Relaxed structures: MoW on amorphous HfSiO4

The learned potential PET-MAD made the oxide and the electrode by melting and quenching. DFT then relaxed the atoms toward forces of 0.1 eV/Å.

A periodic stack of oxide and electrode (Hf19Mo39O76Si19W38), relaxed in r2SCAN:
191
Lattice="10.5 0 0 0 10.5 0 0 0 27.1356" pbc="T T T"
O 7.101 7.167 0.205
O 0.719 0.997 0.373
O 6.471 2.638 0.447
O 1.719 9.082 0.548
Si 9.791 1.842 0.6
O 5.402 9.215 0.711
Hf 9.979 8.481 0.944
Hf 5.471 1.016 1.156
Si 6.726 8.359 1.234
O 9.938 6.636 1.307
O 3.354 6.863 1.309
O 8.149 9.157 1.336
O 3.413 0.998 1.648
O 5.312 5.234 1.624
O 8.394 4.636 2.03
O 9.34 1.76 2.122
Hf 6.575 3.913 2.2
O 2.937 4.275 2.201
Si 3.841 5.631 2.21
Hf 1.729 10.381 2.161
O 6.752 0.458 2.468
Si 9.479 5.681 2.522
O 10.356 9.702 2.526
O 5.196 2.454 2.646
O 6.505 7.716 2.705
Hf 3.299 2.553 3.035
Hf 8.568 0.184 3.222
O 0.323 5.255 3.288
O 2.574 9.131 3.383
O 1.575 1.347 3.652
O 8.803 6.661 3.712
O 3.898 6.069 3.77
Si 7.485 7.645 4.007
O 6.297 4.452 4.124
O 8.043 9.075 4.411
O 8.899 1.147 4.917
Si 2.213 8.759 4.927
O 3.467 2.15 5
O 0.817 7.932 4.977
Hf 0.234 6.038 5.089
Si 2.141 1.261 5.233
O 6.629 6.913 5.161
O 9.456 4.081 5.336
Si 3.431 6.215 5.313
Si 6.114 5.392 5.392
O 2.035 5.473 5.629
O 3.337 7.806 5.622
O 2.22 10.211 5.685
O 4.662 5.522 6.145
O 1.16 1.997 6.314
Hf 9.648 2.041 6.436
Si 8.635 4.733 6.56
O 7.019 4.784 6.614
O 9.264 6.235 6.625
O 9.108 3.673 7.678
Mo 8.317 9.672 7.65
Mo 1.895 1.86 8.425
Mo 8.949 7.019 8.552
Mo 6.991 0.955 8.81
Mo 5.546 5.525 8.835
Mo 9.715 0.656 8.978
W 0.127 8.605 9.229
W 4.31 0.794 9.254
Mo 3.205 3.804 9.444
W 8.474 3.566 9.608
Mo 2.85 6.987 9.824
W 2.023 10.26 9.927
Mo 0.167 5.849 9.989
Mo 5.285 7.8 9.983
W 7.784 9.028 10.129
Mo 5.947 2.985 10.19
W 7.478 5.916 10.391
Mo 0.687 2.347 10.584
W 8.109 1.537 11.15
W 5.85 10.489 11.201
W 3.538 2.105 11.296
W 4.838 5.178 11.333
Mo 10.023 10.187 11.368
W 2.186 4.831 11.494
W 9.419 7.414 11.596
Mo 1.505 8.056 11.651
Mo 3.734 9.356 11.764
W 9.666 4.115 11.889
W 7.099 4.108 12.45
W 6.408 7.558 12.365
Mo 1.496 0.331 12.541
Mo 3.643 6.908 12.994
W 7.852 9.752 12.952
W 6.271 1.602 13.268
Mo 1.605 3.024 13.3
W 0.776 6.152 13.271
W 9.382 1.695 13.431
Mo 4.391 3.688 13.675
W 8.493 6.056 13.733
Mo 10.162 9.003 13.846
W 3.477 0.908 13.936
W 5.301 9.369 14.161
W 5.784 5.935 14.385
Mo 2.202 8.661 14.484
Mo 10.336 4.138 14.714
Mo 7.299 3.266 14.977
W 0.828 0.908 15.098
W 2.588 5.635 15.148
W 7.513 8.026 15.413
Mo 7.824 0.388 15.458
W 10.331 6.938 15.543
W 5.076 1.563 15.788
W 2.507 2.939 15.856
Mo 4.344 7.583 15.97
W 5.24 4.353 16.382
Mo 8.227 5.121 16.43
W 9.6 2.446 16.454
Mo 10.046 9.715 16.717
Mo 2.963 10.36 16.674
W 5.91 9.655 16.886
W 0.748 4.861 17.134
Mo 1.724 7.743 17.197
Mo 6.396 6.659 17.403
Mo 6.822 2.18 17.662
Mo 1.171 1.803 17.97
Mo 3.49 5.486 17.978
Mo 3.691 2.828 18.146
W 9.413 6.973 18.073
W 3.904 8.306 18.298
Mo 7.931 9.648 18.366
W 4.633 0.615 18.638
W 9.429 3.821 18.666
Mo 9.015 1.252 18.762
Mo 6.357 4.402 18.795
W 0.279 8.939 18.925
O 7.462 6.475 19.24
Mo 1.499 6.162 19.265
Mo 1.276 3.638 19.695
O 7.27 8.989 20.214
Si 7.004 7.419 20.477
O 4.64 0.686 20.878
O 5.484 7.206 20.923
Hf 6.67 0.307 20.979
O 5.787 4.274 20.986
Hf 4.265 5.668 20.987
O 10.363 8.913 21.166
O 2.201 6.242 21.307
Hf 9.326 2.831 21.544
O 8.126 7.06 21.596
O 7.28 2.08 21.703
O 0.667 4.078 21.91
O 2.26 10.398 21.87
Si 9.47 7.809 21.953
Si 3.489 0.933 22.059
O 2.894 2.426 22.239
Si 6.683 3.575 22.187
O 8.146 4.268 22.304
Si 1.102 5.6 22.266
O 0.11 1.636 22.505
O 10.436 6.69 22.661
O 6.837 9.745 22.676
Hf 0.494 10.209 22.684
O 4.225 5.68 22.976
O 9.166 8.744 23.287
O 4.293 0.533 23.462
O 5.84 3.352 23.516
Hf 1.587 3.027 23.764
O 1.644 5.474 23.791
Si 7.572 8.91 23.825
O 1.283 8.986 24.109
O 7.131 7.415 24.194
O 10.291 3.451 24.565
O 10.098 0.393 24.725
O 7.779 1.847 24.703
O 2.168 1.22 24.783
Hf 3.633 5.518 24.799
Hf 0.6 7.132 24.847
Si 3.757 0.695 24.971
O 2.953 3.68 24.996
O 7.708 9.772 25.184
Si 8.594 0.633 25.321
Hf 6.265 2.941 25.439
Si 9.505 4.216 25.745
O 7.855 4.416 25.658
O 5.333 4.74 25.709
O 9.963 5.779 25.72
Hf 6.694 6.244 25.705
O 4.834 7.145 25.736
O 2.319 6.958 25.785
O 3.316 9.85 25.811
O 4.859 1.414 25.927
Hf 1.179 10.171 25.881
O 10.292 8.559 26.125
O 8.755 0.879 26.908
Hf 3.647 8.104 26.974
O 9.847 3.333 27.09

A periodic stack of oxide and electrode (Hf19Mo39O76Si19W38), relaxed in r2SCAN:
191
Lattice="10.5 0 0 0 10.5 0 0 0 27.3625" pbc="T T T"
O 1.577 5.717 0.15
O 4.359 6.588 0.122
O 8.713 9.537 0.192
O 3.575 3.557 0.41
O 4.981 9.472 0.537
O 3.299 0.987 0.741
Hf 1.028 7.566 0.769
Si 2.488 2.442 0.861
O 7.321 6.907 0.921
O 9.702 1.218 1.207
Hf 5.588 7.61 1.247
Hf 8.503 5.418 1.385
Si 9.484 10.15 1.464
O 9.45 3.544 1.73
O 0.372 9.376 1.832
Hf 4.81 0.277 2.114
O 5.879 1.906 2.187
O 6.916 4.445 2.201
O 9.888 6.711 2.258
O 2.124 2.655 2.446
O 2.256 7.606 2.499
O 6.199 9.355 2.789
O 4.798 6.863 2.901
O 8.645 10.335 2.884
Hf 9.488 2.139 3.085
Si 6.445 3.168 3.059
O 3.317 10.431 3.263
Si 3.352 6.976 3.531
Hf 1.602 9.42 3.614
O 0.817 0.848 3.839
O 7.784 2.592 3.84
Si 9.602 7.172 3.845
Si 7.517 9.425 3.758
Si 1.686 2.265 3.946
O 8.154 7.94 3.852
O 5.263 3.491 4.125
O 0.344 3.183 4.365
O 2.902 5.665 4.372
O 0.233 8.185 4.387
O 9.478 5.784 4.647
O 3.214 8.238 4.59
O 2.915 2.395 4.946
O 7.283 10.183 5.139
Si 4.414 2.929 5.385
Hf 10.212 4.545 6.018
Si 3.086 5.438 5.992
O 5.18 1.743 6.123
Si 3.559 8.388 6.213
O 4.11 4.237 6.307
O 4.912 9.185 6.394
O 1.611 4.967 6.541
O 3.633 6.811 6.64
O 2.229 9.197 6.637
Hf 6.165 0.161 6.742
O 9.296 5.665 7.463
Mo 1.406 3.532 8.384
W 1.416 8.833 8.387
Mo 0.196 1.295 8.611
Mo 0.339 6.512 8.669
W 9.365 3.942 8.757
Mo 9.419 9.296 8.893
Mo 8.052 1.512 9.025
Mo 8.152 6.692 9.142
W 6.76 4.216 9.446
Mo 6.765 9.518 9.436
W 5.428 1.816 9.687
W 5.499 7.089 9.73
W 4.176 9.881 9.934
Mo 4.146 4.659 9.999
Mo 2.744 2.161 10.18
W 2.78 7.474 10.218
Mo 1.45 5.015 10.503
Mo 1.44 10.269 10.511
W 0.067 2.529 10.838
W 0.084 7.806 10.855
W 9.261 0.092 11.095
W 9.263 5.354 11.12
W 7.914 2.903 11.38
W 7.918 8.151 11.403
W 6.584 0.456 11.656
W 6.587 5.703 11.671
W 5.243 3.232 11.925
Mo 5.249 8.478 11.954
W 3.9 0.775 12.223
Mo 3.918 6.016 12.236
W 2.584 3.565 12.515
Mo 2.575 8.818 12.532
W 1.237 1.129 12.848
Mo 1.252 6.378 12.846
W 10.425 3.962 13.132
Mo 10.424 9.21 13.165
W 9.082 1.505 13.43
W 9.083 6.754 13.432
W 7.733 4.314 13.682
Mo 7.76 9.547 13.709
Mo 6.4 1.864 13.969
W 6.398 7.122 14.001
Mo 5.056 4.688 14.275
W 5.098 9.903 14.263
W 3.76 2.207 14.519
W 3.724 7.494 14.612
Mo 2.408 5.037 14.865
Mo 2.438 10.283 14.902
W 1.097 2.574 15.15
Mo 1.028 7.822 15.189
Mo 10.238 0.115 15.476
W 10.245 5.373 15.472
W 8.91 2.899 15.675
Mo 8.891 8.17 15.775
W 7.58 0.48 16.001
Mo 7.541 5.742 15.996
W 6.23 3.275 16.271
Mo 6.214 8.535 16.336
W 4.901 0.823 16.589
Mo 4.892 6.107 16.634
Mo 3.506 8.836 16.839
Mo 3.518 3.58 16.881
W 2.216 1.191 17.123
W 2.244 6.357 17.16
Mo 0.929 9.199 17.352
Mo 0.889 3.984 17.456
W 10.052 1.617 17.611
Mo 8.669 4.353 17.883
Mo 10.079 6.769 17.875
W 8.78 9.638 18.115
Mo 7.341 7.068 18.225
Mo 7.301 1.932 18.324
W 6.318 10.006 18.431
Mo 5.838 4.631 18.551
Mo 4.921 2.1 18.811
Mo 3.315 4.798 18.937
Mo 7.964 5.337 19.91
O 0.18 7.015 20.007
O 9.985 9.805 20.16
Si 9.495 8.146 20.398
O 9.978 1.953 20.652
O 4.348 1.464 20.814
Si 0.136 0.517 21.108
O 1.767 0.63 21.071
O 9.831 4.698 21.148
O 7.674 3.382 21.221
O 8.166 7.363 21.182
Si 9.259 3.203 21.448
Hf 5.727 2.895 21.537
Si 3.291 0.554 21.655
O 3.711 9.482 21.764
Hf 0.483 6.215 21.913
O 4.389 4.23 21.999
O 10.173 8.108 22.064
O 2.438 6.652 22.313
O 10.18 0.202 22.615
O 1.286 4.357 22.902
O 9.526 2.931 23.025
O 3.514 1.151 23.153
Hf 8.453 7.64 23.21
Hf 3.368 8.261 23.232
Hf 3.215 4.986 23.35
O 6.799 8.814 23.421
O 6.235 2.522 23.463
Si 0.415 3.25 23.753
O 7.292 6.045 23.765
O 10.04 6.319 23.821
O 4.608 6.578 23.812
O 1.296 1.909 23.858
O 1.776 8.973 24.001
Hf 0.474 10.432 24.357
Si 3.034 1.77 24.591
O 3.248 3.414 24.709
Si 5.984 6.203 24.672
O 9.27 9.101 24.781
O 4.531 9.235 24.845
Si 6.159 8.982 24.874
O 2.245 5.844 25.068
O 0.047 3.734 25.25
Hf 5.997 2.788 25.336
O 2.179 0.631 25.5
O 5.494 4.841 25.471
O 4.474 1.44 25.565
O 6.278 7.52 25.639
Hf 0.218 5.811 25.685
O 7.001 10.116 25.707
O 9.634 0.808 25.826
Si 8.617 10.018 25.982
O 7.652 2.603 26.362
Hf 3.532 10.063 26.553
Hf 3.336 5.179 26.694
O 10.241 7.412 26.684
Hf 9.634 2.793 27.017
O 9.256 4.891 26.976
O 2.238 8.757 27.119
O 1.154 2.556 27.358

A periodic stack of oxide and electrode (Hf19Mo39O76Si19W38), relaxed in r2SCAN:
191
Lattice="10.5 0 0 0 10.5 0 0 0 26.958" pbc="T T T"
O 5.593 9.876 0.105
Hf 1.031 2.908 0.423
O 3.462 5.732 0.446
O 9.689 2.344 0.618
Hf 10.327 6.417 0.616
O 1.276 7.768 0.834
Si 2.091 9.163 0.829
O 8.09 9.948 0.998
O 5.575 7.38 1.224
Si 5.135 8.937 1.36
O 8.907 7.284 1.548
O 3.535 8.958 1.585
O 1.251 10.296 1.662
O 7.533 2.891 1.912
O 0.228 4.863 1.98
Hf 4.481 5.965 2.016
O 2.131 2.636 2.055
O 4.64 3.708 2.245
Si 6.251 3.553 2.635
Hf 8.176 8.754 2.664
O 5.987 9.396 2.656
O 4.316 1.242 2.861
Si 3.473 2.598 2.866
O 6.455 5.179 2.862
Si 0.564 10.351 3.157
O 9.96 9.202 3.331
O 10.29 1.263 3.403
O 3.297 6.414 3.49
Si 10.467 5.013 3.567
Hf 8.529 1.956 3.829
O 7.623 0.27 3.927
O 8.861 4.919 3.884
O 6.361 2.704 4.007
O 7.543 7.318 4.018
Hf 5.526 0.319 4.105
O 0.678 6.38 4.075
Si 7.455 5.751 4.157
O 1.762 10.199 4.249
O 3.193 3.123 4.386
O 0.592 3.792 4.472
Si 2.19 6.528 4.68
O 4.281 9.466 4.758
Si 1.986 3.721 5.322
Si 2.763 9.442 5.269
O 6.759 5.063 5.443
O 2.283 7.908 5.493
O 2.401 5.252 5.679
O 5.159 1.419 5.822
O 8.252 2.373 5.788
Hf 6.341 3.2 6.085
O 1.944 2.764 6.631
O 2.754 10.25 6.695
Hf 3.658 1.616 7.209
O 4.815 3.4 7.463
Mo 8.424 1.767 7.818
Mo 1.061 2.674 8.647
W 2.565 9.624 8.728
Mo 0.202 8.38 8.827
W 7.73 9.999 8.843
Mo 6.199 2.467 8.899
W 10.098 5.594 8.963
Mo 7.17 5.183 9.118
W 10.429 0.411 9.159
Mo 4.477 4.727 9.155
Mo 5.541 7.918 9.161
Mo 5.217 0.164 9.335
Mo 2.044 4.902 9.512
W 9.2 3.166 9.749
Mo 8.261 7.53 9.659
W 3.083 7.294 9.842
Mo 2.742 1.463 10.1
Mo 7.905 1.154 10.758
W 5.876 6.322 11.047
W 0.362 6.848 11.042
W 9.434 9.358 11.142
Mo 8.729 5.256 11.245
W 6.57 3.65 11.27
Mo 1.543 9.387 11.312
W 3.838 3.689 11.437
Mo 4.003 9.165 11.368
W 6.616 9.22 11.422
W 0.102 1.322 11.607
W 5.238 1.282 11.639
Mo 1.076 3.871 11.598
W 2.696 6.543 12.332
W 8.277 7.454 12.579
Mo 2.629 1.132 12.762
W 9 2.941 12.852
Mo 8.058 0.079 13.301
Mo 5.08 7.441 13.297
W 10.275 5.437 13.461
W 6.614 2.362 13.637
Mo 7.32 5.276 13.555
W 0.155 8.059 13.623
Mo 4.863 4.766 13.702
Mo 2.635 8.893 13.768
Mo 4.976 10.217 13.778
Mo 2.452 4.145 13.939
W 0.222 0.14 14.037
Mo 0.494 2.695 14.646
W 7.011 8.521 14.56
W 4.208 2.285 14.669
W 3.1 6.648 15.167
W 2.617 0.402 15.474
Mo 8.655 1.762 15.561
W 8.721 4.37 15.604
W 6.025 6.283 15.703
W 8.961 6.977 15.68
Mo 6.299 0.496 15.864
Mo 0.894 5.286 15.931
W 8.846 9.691 16.014
W 6.212 3.56 16.078
W 4.426 8.706 16.113
Mo 1.116 8.63 16.151
Mo 3.735 4.491 16.625
Mo 2.082 2.612 16.835
Mo 0.212 0.858 16.974
W 7.026 8.173 17.445
W 4.578 1.903 17.535
Mo 9.951 3.4 17.585
W 2.288 7.104 17.913
Mo 2.854 10.114 17.863
W 7.324 2.373 17.954
Mo 7.545 5.202 17.98
W 9.929 6.225 18.022
W 4.973 6.313 17.988
Mo 10.171 8.771 18.085
Mo 5.829 10.27 18.302
W 1.603 4.612 18.509
Mo 4.294 8.373 19.116
Mo 5.789 4.117 19.182
Si 1.043 7.216 20.198
O 1.173 4.52 20.315
O 9.981 6.521 20.323
O 0.528 8.84 20.263
O 6.152 10.171 20.684
Hf 8.127 5.739 20.759
O 8.789 9.986 20.829
O 3.279 0.375 20.957
O 6.239 4.766 21.07
O 7.402 7.655 21.318
O 4.321 8.506 21.322
Si 7.438 9.275 21.333
O 0.669 0.6 21.444
Si 10.296 9.739 21.411
Si 4.635 10.117 21.421
O 2.402 2.748 21.603
Si 2.134 1.209 21.769
O 1.688 6.953 21.786
O 8.726 4.156 22.056
Hf 1.618 4.565 22.196
O 3.522 5.234 22.21
Hf 5.275 4.511 22.812
O 10.179 8.906 22.792
O 4.847 0.19 22.915
O 8.311 1.468 22.871
Hf 3.65 7.304 22.878
O 7.188 9.588 22.937
Si 8.978 2.902 23.046
O 0.132 2.735 23.135
O 6.054 2.748 23.169
O 5.449 6.434 23.331
O 0.207 5.628 23.366
O 2.2 1.053 23.486
O 2.374 8.895 23.489
Hf 6.583 1.03 23.808
Hf 0.766 7.578 23.8
O 7.912 6.367 23.964
Hf 6.718 7.929 24.011
O 2.15 3.695 24.116
Si 1.335 2.301 24.197
O 2.535 6.55 24.447
O 4.761 8.558 24.381
O 8.619 3.375 24.627
Hf 3.505 10.115 24.669
Hf 9.279 5.364 24.792
O 4.626 4.199 24.867
O 4.707 1.365 25.152
O 10.26 7.052 25.521
O 7.414 8.821 25.59
O 0.961 1.838 25.653
Hf 2.831 5.001 25.689
O 7.424 0.948 25.774
Si 4.679 2.846 25.872
O 2.474 9.7 26.292
O 0.943 4.695 26.41
O 3.229 3.073 26.586
Si 7.202 10.039 26.64
Hf 8.068 3.006 26.74
O 6.013 3.099 26.742
O 8.729 4.942 26.709

A periodic stack of oxide and electrode (Hf19Mo39O76Si19W38), relaxed in r2SCAN:
191
Lattice="10.5 0 0 0 10.5 0 0 0 26.699" pbc="T T T"
O 8.619 2.758 0.029
O 3.409 0.166 0.165
O 3.527 4.003 0.491
O 9.277 6.832 0.533
Si 10.009 2.302 0.681
Si 7.254 3.237 0.779
O 10.016 0.701 0.887
O 6.869 7.803 1.048
O 7.314 4.798 1.067
O 1.427 5.277 1.1
Hf 0.49 7.03 1.439
O 2.473 1.862 1.452
O 3.664 6.819 1.639
O 9.775 8.917 1.779
Si 3.032 0.261 1.946
O 4.88 1.533 1.878
O 1.617 9.815 1.851
O 10.365 2.992 2.123
Hf 2.049 3.717 2.12
Hf 7.916 6.318 2.142
Si 0.103 10.288 2.128
O 7.285 2.432 2.224
O 4.179 9.567 2.295
O 9.807 6.109 2.878
Si 6.003 1.752 2.986
O 3.377 4.73 3.245
Si 3.343 6.346 3.163
O 1.757 6.852 3.387
O 10.31 0.543 3.536
O 6.61 0.258 3.626
O 2.779 0.755 3.575
Hf 5.252 8.815 3.638
O 7.36 7.942 3.693
O 7.224 5.286 3.757
Hf 9.943 2.708 4.14
O 1.089 3.994 4.085
O 4.409 7.098 4.088
O 5.665 2.513 4.342
Hf 0.398 6.046 4.694
O 9.89 7.811 4.994
Si 8.286 7.952 5.026
Si 3.116 0.322 5.091
Si 7.354 0.458 5.099
O 8.524 1.547 5.064
O 9.282 4.548 5.115
O 4.357 9.759 5.079
Si 7.698 5.082 5.262
O 8.154 9.549 5.506
O 0.583 2.049 5.666
O 3.497 1.725 5.845
O 1.806 10.106 5.828
Hf 10.332 0.071 5.863
Hf 2.191 3.642 6.012
O 7.786 6.656 5.989
O 1.768 5.686 6.088
O 6.861 4.112 6.216
O 6.332 0.714 6.304
Hf 5.436 2.668 6.346
O 4.009 4.007 6.728
Mo 0.371 2.333 7.785
Mo 1.413 9.712 8.066
Mo 6.746 10.019 8.065
Mo 2.156 6.491 8.177
W 7.585 6.786 8.357
W 8.71 3.439 8.68
W 3.325 3.541 8.682
W 9.537 0.368 8.774
Mo 4.342 0.275 8.938
Mo 0.133 7.752 9.002
W 5.319 7.722 9.134
W 0.958 4.556 9.346
Mo 6.223 4.635 9.343
Mo 1.906 1.421 9.617
Mo 7.17 1.385 9.675
Mo 2.888 8.756 9.887
Mo 8.108 8.777 9.946
W 3.801 5.632 10.186
W 9.052 5.642 10.201
W 4.75 2.454 10.537
W 9.983 2.454 10.628
Mo 0.451 9.797 10.886
W 5.694 9.776 10.862
W 1.388 6.654 11.135
W 6.617 6.68 11.146
W 7.542 3.572 11.436
W 2.319 3.515 11.492
W 3.299 0.355 11.774
Mo 8.536 0.362 11.764
W 9.508 7.692 12.021
Mo 4.214 7.696 12.067
Mo 5.189 4.534 12.327
Mo 10.454 4.541 12.323
Mo 0.935 1.367 12.655
W 6.137 1.388 12.658
W 1.858 8.744 12.923
Mo 7.121 8.74 12.95
Mo 2.819 5.603 13.191
W 8.062 5.606 13.229
Mo 8.993 2.442 13.528
Mo 3.773 2.449 13.554
Mo 4.708 9.816 13.828
W 9.969 9.786 13.844
Mo 5.658 6.645 14.106
Mo 0.426 6.67 14.121
Mo 1.369 3.489 14.424
W 6.632 3.483 14.391
W 2.329 0.317 14.723
W 7.58 0.356 14.733
Mo 8.52 7.712 14.978
W 3.272 7.683 15.053
W 9.465 4.543 15.246
W 4.249 4.515 15.319
Mo 10.425 1.35 15.585
Mo 5.173 1.357 15.704
W 6.118 8.722 15.883
W 0.856 8.73 15.962
W 1.826 5.563 16.14
W 7.042 5.59 16.242
W 8.012 2.468 16.549
W 2.702 2.411 16.551
W 8.92 9.771 16.791
W 3.697 9.717 16.878
Mo 9.924 6.54 17.088
W 4.643 6.671 17.106
Mo 5.61 3.546 17.285
Mo 0.306 3.493 17.356
Mo 6.582 0.191 17.611
Mo 1.295 0.416 17.632
Mo 7.433 7.657 17.817
W 2.252 7.557 17.989
Mo 8.465 4.595 18.052
W 3.168 4.46 18.219
Mo 9.505 1.476 18.364
Mo 5.235 8.687 18.701
Mo 0.965 5.551 18.962
O 4.859 3.577 19.256
Mo 1.406 2.69 19.357
O 10.003 8.675 20.027
Si 1.01 7.949 20.273
O 5.922 1.351 20.403
O 8.015 10.387 20.533
Si 5.51 2.943 20.592
O 0.527 6.349 20.882
O 6.761 3.863 21.114
Si 9.381 9.714 21.09
O 5.798 9.213 21.164
Si 6.614 0.187 21.31
O 1.22 3.333 21.332
O 10.376 0.42 21.487
O 1.534 8.665 21.654
O 4.413 2.975 21.769
O 4.319 7.134 22.095
Hf 0.465 5.064 22.43
Si 5.587 8.127 22.427
O 2.666 0.883 22.511
O 9.121 8.896 22.485
Hf 2.71 2.853 22.638
O 2.605 5.079 22.591
O 6.894 7.16 22.702
O 6.852 0.609 22.838
Hf 1.165 10.258 22.847
Hf 6.984 4.732 22.856
O 8.947 5.506 22.954
Si 3.838 5.969 23.119
O 5.107 5.085 23.516
Hf 8.811 7.464 23.737
O 5.125 9.026 23.661
O 0.735 3.589 23.839
O 0.541 6.747 23.795
O 7.336 3.221 23.977
O 0.592 0.995 24.429
O 2.127 9.008 24.381
O 3.116 6.596 24.524
Hf 6.873 1.402 24.681
Si 1.658 7.48 24.721
Si 1.109 2.428 24.909
O 2.765 2.546 24.855
O 4.932 1.03 24.975
O 9.794 8.584 25.14
Hf 3.98 9.749 25.108
O 7.373 7.657 25.322
O 7.705 0.025 25.854
O 5.352 5.996 26.234
O 4.863 8.463 26.229
O 1.636 7.291 26.331
Si 6.081 7.415 26.337
O 0.653 2.842 26.398
O 6.103 2.691 26.473
Hf 8.608 8.92 26.609
Hf 4.098 2.115 26.652
Hf 3.4 5.908 26.668

A periodic stack of oxide and electrode (Hf19Mo39O76Si19W38), relaxed in r2SCAN:
191
Lattice="10.5 0 0 0 10.5 0 0 0 27.8186" pbc="T T T"
O 4.144 0.223 0.038
Hf 8.802 5.586 0.11
O 1.856 9.432 0.192
O 10.473 2.277 0.294
O 7.406 4.244 0.505
O 4.587 7.959 0.47
Si 6.14 3.319 0.853
O 4.69 4.18 0.879
O 9.856 9.996 1.297
Hf 1.347 6.26 1.456
O 7.957 6.835 1.631
O 3.437 6.122 1.651
Hf 8.206 8.818 1.841
Si 2.111 9.515 1.819
O 10.133 5.295 1.943
O 6.347 9.386 1.92
Hf 10.303 1.369 1.972
Si 4.946 8.549 1.981
O 2.071 4.106 2.142
Si 3.635 4.579 2.122
O 6.233 2.637 2.296
O 1.245 8.213 2.322
O 3.619 9.396 2.365
O 1.583 0.41 2.502
O 8.475 1.382 2.655
O 5.192 7.439 3.116
Si 7.456 2.441 3.357
O 8.138 3.913 3.534
O 4.35 4.269 3.505
Hf 8.358 5.903 3.54
O 9.167 8.056 3.525
O 1.653 6.207 3.587
O 0.411 2.367 3.691
Hf 0.788 4.391 3.858
Hf 0.477 7.684 4.36
Hf 1.792 1.103 4.612
O 6.91 1.763 4.706
O 9.98 5.735 4.695
O 3.678 1.285 4.797
O 1.225 9.615 4.803
O 7.097 6.415 4.911
O 2.27 3.841 5.088
Si 3.823 4.384 5.063
Hf 5.38 7.277 5.069
O 5.2 9.356 5.322
O 3.993 5.927 5.464
Hf 5.348 1.429 5.822
O 4.863 3.455 5.894
O 0.593 7.915 6.36
O 1.216 0.814 6.497
Si 1.299 9.527 6.584
O 2.921 9.236 6.719
Si 4.511 9.275 6.813
O 5.081 7.795 7.218
O 5.091 0.137 7.485
Mo 5.687 3.628 7.851
Mo 0.17 8.153 8.498
Mo 0.646 0.78 8.6
Mo 7.898 4.987 8.768
W 4.834 6.471 8.78
Mo 5.302 1.586 9.011
Mo 0.261 4.107 9.113
Mo 3.712 4.117 9.234
W 7.945 2.498 9.446
W 2.267 6.8 9.587
W 2.643 1.423 10.07
Mo 9.175 9.906 10.098
W 6.976 7.025 10.334
W 3.79 9.104 10.375
W 1.146 9.491 10.427
Mo 6.313 4.215 10.509
W 10.381 2.086 10.654
Mo 10.206 7.085 10.755
Mo 9.151 4.711 10.968
Mo 7.303 0.556 11.111
W 1.654 4.571 11.061
W 4.567 5.997 11.334
Mo 4.192 3.11 11.588
Mo 4.866 0.59 11.933
W 2.45 7.276 12.088
W 5.612 8.653 12.202
Mo 7.807 2.638 12.528
W 8.553 8.73 12.465
Mo 2.039 1.946 12.565
W 7.338 6.239 12.678
W 2.64 9.938 12.65
W 9.909 0.568 12.86
W 0.114 6.049 13.079
W 0.054 3.331 13.174
Mo 5.609 4.199 13.461
W 2.723 4.695 13.501
W 0.437 8.617 13.512
Mo 7.116 0.426 13.903
W 4.606 6.806 13.94
Mo 4.322 1.962 14.173
W 8.449 4.452 14.22
Mo 6.854 8.342 14.581
W 4.344 9.656 14.607
W 1.592 0.102 15.006
Mo 2.41 7.461 15.004
W 9.139 6.92 15.069
W 9.543 2.195 15.301
Mo 9.115 9.92 15.358
W 1.721 2.779 15.494
Mo 0.587 5.087 15.585
W 6.551 2.768 15.695
W 3.952 4.63 15.731
W 6.479 5.775 15.661
W 6.151 10.292 16.408
Mo 3.799 1.633 16.621
W 4.909 7.67 16.606
Mo 0.492 8.399 16.607
Mo 8.283 4.411 16.971
W 7.897 7.887 17.148
W 3.056 9.504 17.17
W 8.22 1.169 17.333
Mo 0.677 0.782 17.437
Mo 2.638 6.519 17.662
W 0.008 6.145 17.813
W 10.27 3.178 17.867
Mo 5.041 3.846 17.947
Mo 2.231 3.879 17.897
Mo 5.514 1.193 18.418
Mo 9.583 9.567 18.398
Mo 5.96 6.103 18.643
Mo 6.152 9.066 18.64
Mo 2.698 1.459 18.902
Mo 7.28 3.305 18.975
Mo 8.284 6.303 19.057
Mo 1.549 8.746 19.172
W 4.007 7.954 19.466
Mo 3.902 10.331 20.123
Hf 3.403 4.958 20.401
O 10.213 9.285 20.542
O 4.972 6.375 20.637
O 8.419 7.061 20.93
O 7.74 4.11 21.13
Hf 0.414 0.691 21.445
O 4.035 3.42 21.533
Si 9.495 8.147 21.518
O 9.539 2.093 21.644
O 2.111 5.572 21.73
Hf 6.701 5.848 21.727
O 4.255 0.741 21.95
O 1.816 1.972 21.94
Si 9.026 3.58 22.027
O 10.185 4.693 22.003
Si 3.378 2.136 22.179
O 0.173 7.308 22.213
Si 0.742 5.809 22.516
O 8.648 9.125 22.5
O 5.53 5.199 23.207
O 7.377 6.949 23.244
O 0.745 10.255 23.232
O 6.096 9.232 23.316
Si 7.536 8.51 23.512
O 6.978 1.471 23.566
O 8.45 3.66 23.555
Hf 5.353 0.468 23.654
O 3.663 2.065 23.843
O 0.957 5.767 24.13
Si 7.521 2.703 24.472
Si 5.242 4.755 24.713
Si 1.159 9.902 24.742
O 3.613 4.426 24.834
O 6.179 3.445 25.004
O 8.133 8.779 25.002
O 2.761 9.917 25.04
O 1.403 2.907 25.066
Si 2.994 2.957 25.064
O 0.621 8.426 25.411
O 5.161 0.487 25.642
O 8.494 2.256 25.681
O 0.321 0.307 25.903
Hf 1.13 6.437 25.932
O 5.397 5.657 26.049
Hf 10.312 2.734 26.229
O 3.037 7.375 26.169
O 5.861 8.484 26.207
Si 7.426 8.184 26.335
O 3.554 2.412 26.48
Hf 4.016 9.221 26.53
O 10.112 4.734 26.582
O 7.875 6.656 26.599
Si 4.722 1.394 26.935
Hf 10.431 9.288 27.245
O 2.128 5.454 27.447
Hf 4.07 6.16 27.401
O 8.299 8.966 27.53
O 5.967 2.183 27.554
O 0.085 7.182 27.708
